Relaxed crystal structures

Li4(OH)3Cl (P21/m), relaxed in r2SCAN:
{"group": "P2_1/m", "cell": {"a": 5.345, "b": 7.337, "c": 6.174, "beta": 93.32}, "sites": [["Li", "2e", 0.0692, 0.25, 0.4191], ["Li", "2e", 0.3935, 0.25, 0.1693], ["Li", "4f", 0.3516, 0.516, 0.6439], ["O", "2e", 0.7511, 0.25, 0.2479], ["O", "4f", 0.2863, 0.0497, 0.3446], ["H", "2e", 0.8367, 0.25, 0.1146], ["H", "4f", 0.1872, 0.5384, 0.2623], ["Cl", "2e", 0.1732, 0.25, 0.8212]]}

LiCl (Fm-3m), relaxed in r2SCAN:
{"group": "Fm-3m", "cell": {"a": 5.112}, "sites": [["Li", "4a", 0, 0, 0], ["Cl", "4b", 0.5, 0.5, 0.5]]}

LiCl (P63mc), relaxed in r2SCAN:
{"group": "P6_3mc", "cell": {"a": 3.893, "c": 6.228}, "sites": [["Li", "2b", "1/3", "2/3", 0.379], ["Cl", "2b", "1/3", "2/3", -0.002]]}

HCl (Cmc21), relaxed in r2SCAN:
{"group": "Cmc2_1", "cell": {"a": 6.013, "b": 5.04, "c": 5.224}, "sites": [["Cl", "4a", 0, 0.2415, 0], ["H", "4a", 0, 0.0637, 0.1808]]}

LiCl (F-43m), relaxed in r2SCAN:
{"group": "F-43m", "cell": {"a": 5.467}, "sites": [["Li", "4c", 0.25, 0.25, 0.25], ["Cl", "4a", 0, 0, 0]]}

LiCl (P63/mmc), relaxed in r2SCAN:
{"group": "P6_3/mmc", "cell": {"a": 3.575, "c": 6.029}, "sites": [["Li", "2a", 0, 0, 0], ["Cl", "2c", "1/3", "2/3", 0.25]]}

LiCl (Pm-3n), relaxed in r2SCAN:
{"group": "Pm-3n", "cell": {"a": 6.744}, "sites": [["Li", "6c", 0.25, 0, 0.5], ["Cl", "6d", 0.25, 0.5, 0]]}

LiCl (P63/mmc), relaxed in r2SCAN:
{"group": "P6_3/mmc", "cell": {"a": 4.164, "c": 5.23}, "sites": [["Li", "2c", "1/3", "2/3", 0.25], ["Cl", "2d", "1/3", "2/3", 0.75]]}

LiCl (P42/mnm), relaxed in r2SCAN:
{"group": "P4_2/mnm", "cell": {"a": 6.568, "c": 3.944}, "sites": [["Li", "4g", 0.3291, 0.6709, 0], ["Cl", "4f", 0.3081, 0.3081, 0]]}

Li3OCl (Pm-3m), relaxed in r2SCAN:
{"group": "Pm-3m", "cell": {"a": 3.85}, "sites": [["Cl", "1a", 0, 0, 0], ["O", "1b", 0.5, 0.5, 0.5], ["Li", "3c", 0, 0.5, 0.5]]}
